Relaxed structures from a DFT study of P on Ge's site at the perfect screw dislocation in Ge (Fd-3m)

They can include metastable forms and reference structures, such as a clean host or a free molecule. Learned potentials proposed many of the starting structures, and made any amorphous part.

The defect in the dipole's cell (Ge575P, charge +1), relaxed in r2SCAN:
576
Lattice="21.2816 -19.7002 2.0054 20.7081 19.7002 -2.014 0 0 16.0607" pbc="T T T"
Ge 30.173 10.254 -1.005
Ge 27.845 9.468 -0.764
Ge 13.867 6.905 -0.659
Ge 13.872 9.364 -0.724
Ge 25.524 6.195 -0.556
Ge 16.189 10.206 -0.583
Ge 23.175 10.287 -0.566
Ge 25.488 13.589 -0.607
Ge 18.554 6.139 -0.487
Ge 20.868 6.984 -0.477
Ge 20.857 9.444 -0.522
Ge 16.188 12.667 -0.549
Ge 23.167 12.748 -0.514
Ge 18.503 13.507 -0.472
Ge 18.588 3.682 -0.341
Ge 18.479 15.966 -0.335
Ge 20.784 16.822 -0.313
Ge 20.72 19.277 -0.056
Ge 16.448 0.38 -0.032
Ge 40.815 0.404 0.004
Ge 14.19 -0.474 0.05
Ge 5.839 0.471 0.084
Ge 30.062 0.568 0.265
Ge 25.747 -3.665 0.409
Ge 14.116 -2.938 0.374
Ge 5.715 2.92 0.373
Ge 36.069 3.623 0.407
Ge 33.749 2.738 0.506
Ge 28.067 -2.821 0.551
Ge 8.048 3.671 0.629
Ge 11.827 -6.295 0.748
Ge 11.837 -3.875 0.669
Ge 8.046 6.15 0.732
Ge 30.462 -6.97 0.87
Ge 31.355 6.983 0.872
Ge 10.36 9.421 1.01
Ge 31.36 9.444 0.952
Ge 9.473 -6.985 1.084
Ge 10.361 6.953 1.091
Ge 32.775 -6.164 1.231
Ge 29.015 6.276 1.241
Ge 12.696 10.195 1.236
Ge 32.773 -3.682 1.332
Ge 29.011 3.837 1.32
Ge 26.675 10.291 1.285
Ge 26.675 12.759 1.348
Ge 7.064 -2.774 1.439
Ge 12.754 2.799 1.405
Ge 15.051 6.109 1.398
Ge 17.362 9.403 1.442
Ge 24.349 9.474 1.424
Ge 15.014 13.483 1.446
Ge 22.04 6.169 1.539
Ge 17.371 6.943 1.493
Ge 24.354 7.015 1.458
Ge 19.679 10.244 1.485
Ge 19.669 12.703 1.53
Ge 21.982 13.546 1.519
Ge 4.75 -3.642 1.563
Ge 35.109 -2.941 1.59
Ge 26.717 2.906 1.613
Ge 15.072 3.647 1.551
Ge 10.755 -0.567 1.674
Ge 19.761 2.857 1.702
Ge 22.067 3.709 1.678
Ge 21.95 16.003 1.664
Ge 34.99 -0.492 1.877
Ge 26.63 0.445 1.915
Ge 17.54 -0.453 2.037
Ge 24.369 -0.403 1.997
Ge 2.293 0.438 1.988
Ge 12.972 0.371 1.964
Ge 19.841 0.403 1.983
Ge 37.307 0.373 1.986
Ge 6.974 -0.34 2.115
Ge 20.04 -16.841 2.275
Ge 22.346 -15.984 2.297
Ge 22.233 -3.7 2.304
Ge 17.595 -2.91 2.279
Ge 24.54 -2.847 2.348
Ge 22.322 -13.526 2.434
Ge 19.954 -7.002 2.44
Ge 22.269 -6.158 2.45
Ge 15.287 -3.755 2.384
Ge 37.257 2.82 2.357
Ge 4.545 3.741 2.387
Ge 17.657 -12.767 2.477
Ge 24.636 -12.684 2.511
Ge 17.646 -10.305 2.529
Ge 24.634 -10.223 2.545
Ge 19.966 -9.462 2.485
Ge 15.302 -6.212 2.523
Ge 15.333 -13.61 2.568
Ge 26.955 -6.92 2.62
Ge 10.626 -2.892 2.615
Ge 12.987 -9.495 2.735
Ge 26.951 -9.379 2.686
Ge 12.989 -7.044 2.742
Ge 29.307 -3.65 2.686
Ge 32.522 3.642 2.671
Ge 29.293 -6.126 2.814
Ge 9.201 3.007 2.763
Ge 32.52 6.122 2.811
Ge 30.111 0.641 2.92
Ge 9.104 0.597 3.048
Ge 30.175 10.271 3.019
Ge 33.981 -7.051 3.233
Ge 8.299 -6.128 3.163
P 30.201 3.003 3.203
Ge 11.55 6.115 3.17
Ge 8.316 -3.654 3.283
Ge 11.553 3.644 3.315
Ge 27.835 7.03 3.286
Ge 13.864 9.401 3.298
Ge 27.844 9.49 3.273
Ge 31.607 -2.864 3.352
Ge 13.872 6.934 3.364
Ge 16.19 10.215 3.433
Ge 23.17 10.279 3.447
Ge 25.484 13.577 3.396
Ge 18.545 6.131 3.525
Ge 25.517 6.204 3.464
Ge 20.861 6.978 3.534
Ge 20.853 9.437 3.49
Ge 16.181 12.673 3.467
Ge 23.165 12.739 3.498
Ge 18.496 13.516 3.546
Ge 36.285 -3.759 3.592
Ge 3.546 -2.838 3.632
Ge 16.264 2.819 3.618
Ge 25.53 3.747 3.593
Ge 38.592 -2.914 3.695
Ge 23.228 2.89 3.709
Ge 18.576 3.671 3.67
Ge 18.472 15.976 3.685
Ge 20.777 16.826 3.708
Ge 38.538 -0.456 3.937
Ge 27.966 -0.315 3.872
Ge 3.38 -0.394 3.985
Ge 21 -0.424 4.023
Ge 16.309 0.372 3.99
Ge 23.283 0.436 3.992
Ge 33.975 0.364 4.017
Ge 40.838 0.401 3.989
Ge 20.695 19.28 3.989
Ge 13.99 -0.489 4.099
Ge 5.638 0.459 4.066
Ge 23.522 -16.809 4.276
Ge 18.863 -16.026 4.319
Ge 18.761 -3.734 4.304
Ge 21.067 -2.879 4.28
Ge 31.751 -0.537 4.326
Ge 18.787 -6.194 4.441
Ge 25.748 -3.629 4.422
Ge 14.113 -2.937 4.388
Ge 5.713 2.922 4.391
Ge 36.049 3.648 4.416
Ge 18.835 -13.566 4.462
Ge 25.808 -13.502 4.52
Ge 21.152 -12.719 4.452
Ge 21.143 -10.257 4.494
Ge 23.463 -9.413 4.536
Ge 16.471 -7.035 4.519
Ge 23.456 -6.949 4.484
Ge 28.072 -2.763 4.537
Ge 14.161 -12.804 4.627
Ge 16.474 -9.497 4.553
Ge 25.779 -6.101 4.581
Ge 11.78 -3.686 4.645
Ge 33.726 2.784 4.585
Ge 28.129 -12.686 4.695
Ge 14.155 -10.341 4.693
Ge 28.13 -10.228 4.709
Ge 11.782 -6.165 4.749
Ge 7.992 3.86 4.685
Ge 8.002 6.28 4.763
Ge 30.467 -6.983 4.89
Ge 31.361 6.963 4.893
Ge 30.459 -9.445 4.964
Ge 10.365 9.43 5.026
Ge 31.357 9.43 4.964
Ge 9.467 -6.963 5.111
Ge 10.357 6.969 5.099
Ge 32.818 -6.284 5.22
Ge 29.051 6.159 5.223
Ge 32.827 -3.859 5.296
Ge 29.043 3.672 5.337
Ge 12.692 10.218 5.279
Ge 26.657 10.316 5.301
Ge 7.075 -2.816 5.42
Ge 15.05 6.092 5.411
Ge 24.342 9.474 5.441
Ge 26.658 12.772 5.369
Ge 12.764 2.761 5.452
Ge 17.37 6.937 5.509
Ge 24.344 7.015 5.476
Ge 17.362 9.4 5.456
Ge 19.681 10.242 5.499
Ge 19.673 12.703 5.541
Ge 15.015 13.485 5.471
Ge 21.99 13.55 5.531
Ge 4.757 -3.663 5.564
Ge 35.112 -2.939 5.6
Ge 26.699 2.908 5.594
Ge 15.081 3.624 5.57
Ge 22.03 6.173 5.553
Ge 9.073 0.551 5.689
Ge 19.751 2.858 5.714
Ge 22.057 3.715 5.691
Ge 21.961 16.01 5.674
Ge 35.192 -0.479 5.932
Ge 26.821 0.467 5.905
Ge 17.534 -0.457 6.002
Ge 6.857 -0.388 5.979
Ge 24.502 -0.394 6.006
Ge 19.817 0.403 5.972
Ge 37.447 0.375 6.007
Ge 12.855 0.326 6.129
Ge 2.288 0.435 6.056
Ge 20.046 -16.845 6.284
Ge 22.352 -15.994 6.307
Ge 22.245 -3.691 6.323
Ge 17.587 -2.911 6.285
Ge 22.327 -13.534 6.446
Ge 15.282 -3.76 6.402
Ge 24.558 -2.839 6.376
Ge 37.263 2.819 6.353
Ge 4.54 3.74 6.4
Ge 17.659 -12.755 6.495
Ge 24.643 -12.691 6.525
Ge 17.65 -10.296 6.546
Ge 19.969 -9.454 6.502
Ge 19.959 -6.995 6.459
Ge 15.301 -6.219 6.53
Ge 22.276 -6.15 6.467
Ge 15.339 -13.594 6.6
Ge 24.633 -10.232 6.558
Ge 26.95 -6.949 6.628
Ge 9.202 2.875 6.631
Ge 12.981 -9.495 6.721
Ge 26.959 -9.416 6.693
Ge 12.979 -7.035 6.705
Ge 29.274 -3.657 6.678
Ge 32.516 3.643 6.718
Ge 29.273 -6.131 6.82
Ge 10.627 -3.02 6.778
Ge 32.528 6.117 6.835
Ge 31.726 -0.615 6.963
Ge 30.173 10.254 7.029
Ge 10.726 -0.611 7.063
Ge 8.278 -6.124 7.19
Ge 31.625 -3.026 7.23
Ge 11.529 6.11 7.177
Ge 27.835 7.014 7.25
Ge 33.973 -7.022 7.296
Ge 8.276 -3.655 7.333
Ge 11.513 3.636 7.299
Ge 13.871 9.366 7.304
Ge 27.843 9.472 7.25
Ge 30.217 2.857 7.365
Ge 13.867 6.907 7.37
Ge 16.189 10.207 7.448
Ge 25.487 13.59 7.425
Ge 18.553 6.139 7.543
Ge 25.519 6.196 7.469
Ge 20.857 9.444 7.509
Ge 23.174 10.287 7.465
Ge 16.187 12.667 7.481
Ge 23.166 12.749 7.517
Ge 36.279 -3.759 7.604
Ge 3.567 -2.842 7.638
Ge 16.282 2.827 7.645
Ge 25.54 3.742 7.612
Ge 20.867 6.984 7.554
Ge 18.502 13.508 7.559
Ge 38.583 -2.91 7.721
Ge 23.23 2.891 7.711
Ge 18.587 3.682 7.69
Ge 18.477 15.966 7.695
Ge 20.783 16.822 7.718
Ge 33.855 0.323 7.883
Ge 38.533 -0.457 8.005
Ge 3.521 -0.393 8.007
Ge 20.977 -0.423 8.011
Ge 27.85 -0.391 8.034
Ge 16.448 0.38 7.999
Ge 23.277 0.435 7.959
Ge 40.814 0.404 8.034
Ge 20.719 19.277 7.975
Ge 14.19 -0.474 8.08
Ge 5.838 0.471 8.115
Ge 23.514 -16.807 8.302
Ge 18.863 -16.021 8.323
Ge 18.755 -3.726 8.315
Ge 21.062 -2.876 8.29
Ge 30.068 0.539 8.328
Ge 25.749 -3.666 8.442
Ge 14.116 -2.938 8.404
Ge 5.714 2.92 8.404
Ge 36.076 3.627 8.431
Ge 18.839 -13.565 8.473
Ge 25.81 -13.501 8.545
Ge 21.154 -12.721 8.462
Ge 21.143 -10.263 8.507
Ge 23.46 -9.421 8.55
Ge 16.466 -7.029 8.535
Ge 23.451 -6.962 8.499
Ge 18.782 -6.186 8.455
Ge 14.152 -12.772 8.648
Ge 16.475 -9.488 8.57
Ge 25.771 -6.128 8.594
Ge 28.068 -2.821 8.587
Ge 33.765 2.755 8.559
Ge 14.147 -10.304 8.708
Ge 11.836 -3.875 8.699
Ge 8.047 3.671 8.66
Ge 28.123 -12.665 8.762
Ge 28.126 -10.211 8.755
Ge 11.827 -6.295 8.778
Ge 8.046 6.15 8.762
Ge 30.462 -6.97 8.9
Ge 31.352 6.974 8.912
Ge 30.462 -9.438 8.981
Ge 10.36 9.42 9.04
Ge 31.361 9.435 8.983
Ge 9.473 -6.984 9.115
Ge 10.36 6.953 9.121
Ge 29.001 6.276 9.245
Ge 32.775 -6.168 9.259
Ge 28.979 3.856 9.31
Ge 12.696 10.194 9.266
Ge 26.679 10.283 9.313
Ge 32.777 -3.689 9.364
Ge 12.755 2.8 9.436
Ge 15.051 6.11 9.429
Ge 26.677 12.754 9.375
Ge 7.064 -2.774 9.47
Ge 17.372 6.943 9.524
Ge 24.356 7.013 9.49
Ge 17.362 9.403 9.473
Ge 24.351 9.472 9.454
Ge 19.679 10.244 9.517
Ge 15.013 13.481 9.477
Ge 4.75 -3.642 9.594
Ge 35.11 -2.941 9.62
Ge 26.705 2.916 9.62
Ge 15.074 3.647 9.583
Ge 22.041 6.168 9.569
Ge 19.669 12.702 9.561
Ge 21.982 13.546 9.55
Ge 10.755 -0.567 9.704
Ge 19.764 2.857 9.733
Ge 22.071 3.709 9.708
Ge 21.95 16.003 9.695
Ge 34.989 -0.493 9.911
Ge 26.628 0.453 9.945
Ge 24.371 -0.401 10.026
Ge 2.293 0.437 10.019
Ge 12.972 0.371 9.995
Ge 19.842 0.404 10.015
Ge 37.305 0.375 10.017
Ge 17.541 -0.453 10.068
Ge 6.974 -0.339 10.146
Ge 20.034 -16.841 10.301
Ge 22.341 -15.985 10.325
Ge 22.234 -3.701 10.334
Ge 17.595 -2.91 10.309
Ge 15.288 -3.754 10.414
Ge 24.539 -2.847 10.378
Ge 37.259 2.822 10.385
Ge 4.542 3.74 10.417
Ge 22.32 -13.527 10.463
Ge 17.658 -12.764 10.507
Ge 24.635 -12.686 10.54
Ge 19.967 -9.461 10.514
Ge 19.954 -7.001 10.47
Ge 22.269 -6.158 10.48
Ge 15.338 -13.606 10.601
Ge 17.649 -10.303 10.559
Ge 24.633 -10.225 10.575
Ge 15.302 -6.211 10.554
Ge 10.626 -2.893 10.645
Ge 26.95 -9.382 10.716
Ge 26.954 -6.924 10.651
Ge 29.31 -3.656 10.723
Ge 32.548 3.643 10.689
Ge 12.987 -9.495 10.767
Ge 12.989 -7.044 10.773
Ge 29.292 -6.13 10.844
Ge 9.201 3.007 10.793
Ge 32.549 6.112 10.835
Ge 30.095 0.593 10.967
Ge 30.176 10.268 11.048
Ge 9.104 0.597 11.078
Ge 8.3 -6.13 11.194
Ge 30.199 3.002 11.237
Ge 11.549 6.115 11.2
Ge 33.981 -7.053 11.265
Ge 8.316 -3.654 11.313
Ge 11.553 3.644 11.346
Ge 27.843 7.02 11.316
Ge 13.864 9.401 11.329
Ge 27.847 9.48 11.303
Ge 31.619 -2.894 11.392
Ge 13.872 6.934 11.395
Ge 25.487 13.569 11.427
Ge 25.523 6.202 11.494
Ge 20.855 9.435 11.521
Ge 16.19 10.214 11.464
Ge 23.174 10.276 11.478
Ge 16.181 12.673 11.497
Ge 23.166 12.736 11.528
Ge 36.284 -3.761 11.622
Ge 25.54 3.745 11.622
Ge 18.548 6.131 11.557
Ge 20.865 6.976 11.566
Ge 18.496 13.516 11.576
Ge 38.59 -2.914 11.726
Ge 3.546 -2.84 11.664
Ge 16.268 2.819 11.65
Ge 23.238 2.892 11.74
Ge 18.583 3.671 11.703
Ge 18.471 15.975 11.716
Ge 20.777 16.826 11.739
Ge 27.967 -0.349 11.894
Ge 38.538 -0.456 11.966
Ge 3.38 -0.395 12.016
Ge 16.311 0.373 12.021
Ge 23.288 0.438 12.023
Ge 33.967 0.368 12.044
Ge 40.838 0.401 12.02
Ge 20.696 19.28 12.019
Ge 13.991 -0.489 12.13
Ge 21.005 -0.422 12.054
Ge 5.637 0.459 12.097
Ge 23.518 -16.809 12.306
Ge 18.863 -16.027 12.348
Ge 18.763 -3.731 12.334
Ge 21.069 -2.877 12.31
Ge 31.751 -0.57 12.333
Ge 14.114 -2.937 12.419
Ge 5.711 2.922 12.421
Ge 18.834 -13.567 12.492
Ge 21.15 -12.721 12.482
Ge 21.141 -10.26 12.525
Ge 16.476 -7.028 12.549
Ge 23.451 -6.956 12.514
Ge 18.79 -6.189 12.471
Ge 25.74 -3.645 12.452
Ge 36.071 3.647 12.457
Ge 25.806 -13.503 12.551
Ge 16.481 -9.488 12.583
Ge 23.46 -9.418 12.567
Ge 25.771 -6.112 12.611
Ge 28.056 -2.783 12.569
Ge 33.755 2.797 12.594
Ge 14.168 -12.785 12.656
Ge 28.128 -12.688 12.725
Ge 14.166 -10.329 12.724
Ge 28.128 -10.231 12.739
Ge 11.78 -3.687 12.675
Ge 7.991 3.859 12.715
Ge 11.782 -6.166 12.78
Ge 8.001 6.28 12.794
Ge 30.466 -6.988 12.922
Ge 31.359 6.956 12.911
Ge 30.457 -9.448 12.995
Ge 31.359 9.422 12.991
Ge 9.468 -6.966 13.141
Ge 10.356 6.968 13.13
Ge 10.364 9.429 13.057
Ge 32.82 -6.298 13.259
Ge 32.831 -3.879 13.336
Ge 29.045 6.158 13.272
Ge 12.692 10.213 13.313
Ge 26.664 10.304 13.336
Ge 29.036 3.684 13.374
Ge 15.05 6.092 13.442
Ge 26.661 12.763 13.401
Ge 7.075 -2.817 13.45
Ge 12.765 2.761 13.482
Ge 17.37 6.937 13.539
Ge 24.35 7.012 13.507
Ge 17.363 9.399 13.486
Ge 24.345 9.471 13.473
Ge 19.682 10.242 13.529
Ge 15.015 13.484 13.502
Ge 4.758 -3.667 13.595
Ge 35.111 -2.945 13.631
Ge 26.712 2.918 13.634
Ge 15.082 3.624 13.601
Ge 22.036 6.171 13.585
Ge 19.674 12.703 13.571
Ge 21.991 13.549 13.561
Ge 9.072 0.55 13.719
Ge 19.762 2.859 13.749
Ge 22.071 3.714 13.727
Ge 21.962 16.009 13.704
Ge 26.833 0.47 13.921
Ge 17.536 -0.455 14.033
Ge 35.191 -0.483 13.951
Ge 6.857 -0.388 14.009
Ge 24.513 -0.393 14.035
Ge 19.82 0.404 14.002
Ge 37.446 0.373 14.038
Ge 2.288 0.435 14.087
Ge 12.854 0.326 14.159
Ge 20.045 -16.846 14.315
Ge 22.351 -15.995 14.339
Ge 17.588 -2.91 14.315
Ge 15.283 -3.759 14.432
Ge 22.245 -3.69 14.353
Ge 24.557 -2.839 14.403
Ge 37.273 2.816 14.391
Ge 4.541 3.74 14.431
Ge 22.326 -13.535 14.477
Ge 17.66 -12.754 14.526
Ge 19.97 -9.453 14.533
Ge 19.96 -6.994 14.489
Ge 22.276 -6.149 14.497
Ge 15.342 -13.593 14.626
Ge 24.641 -12.692 14.556
Ge 17.652 -10.294 14.576
Ge 24.632 -10.233 14.589
Ge 15.302 -6.217 14.561
Ge 12.981 -9.494 14.749
Ge 26.958 -9.419 14.724
Ge 12.98 -7.034 14.736
Ge 26.948 -6.953 14.658
Ge 29.268 -3.666 14.703
Ge 9.202 2.874 14.66
Ge 32.518 3.645 14.725
Ge 10.627 -3.021 14.809
Ge 29.272 -6.136 14.851
Ge 32.529 6.119 14.856
Ge 31.725 -0.62 14.979
Ge 10.726 -0.612 15.093
Ge 8.278 -6.126 15.219
Ge 11.529 6.109 15.208
Ge 33.975 -7.029 15.333
Ge 31.618 -3.03 15.258
Ge 11.513 3.636 15.328
Ge 27.842 7.008 15.293
Ge 8.276 -3.656 15.363
Ge 30.215 2.88 15.399
Ge 36.279 -3.76 15.635
Ge 25.559 3.74 15.649
Ge 3.568 -2.843 15.667
Ge 16.282 2.827 15.675
Ge 38.583 -2.911 15.752
Ge 23.245 2.891 15.755
Ge 33.853 0.309 15.905
Ge 38.534 -0.458 16.035
Ge 3.521 -0.394 16.037
Ge 20.981 -0.421 16.042
Ge 23.284 0.434 15.988
Ge 27.848 -0.393 16.06
Ge 23.515 -16.807 16.333
Ge 18.756 -3.725 16.345
Ge 21.062 -2.875 16.321
Ge 18.871 -16.022 16.362
Ge 18.84 -13.565 16.504
Ge 21.154 -12.721 16.493
Ge 21.143 -10.262 16.538
Ge 23.451 -6.961 16.53
Ge 18.782 -6.185 16.485
Ge 25.81 -13.501 16.576
Ge 16.475 -9.488 16.599
Ge 23.46 -9.421 16.581
Ge 16.467 -7.028 16.566
Ge 25.771 -6.127 16.623
Ge 14.153 -12.771 16.674
Ge 14.148 -10.303 16.736
Ge 28.123 -12.665 16.793
Ge 28.126 -10.211 16.786
Ge 30.462 -9.438 17.012
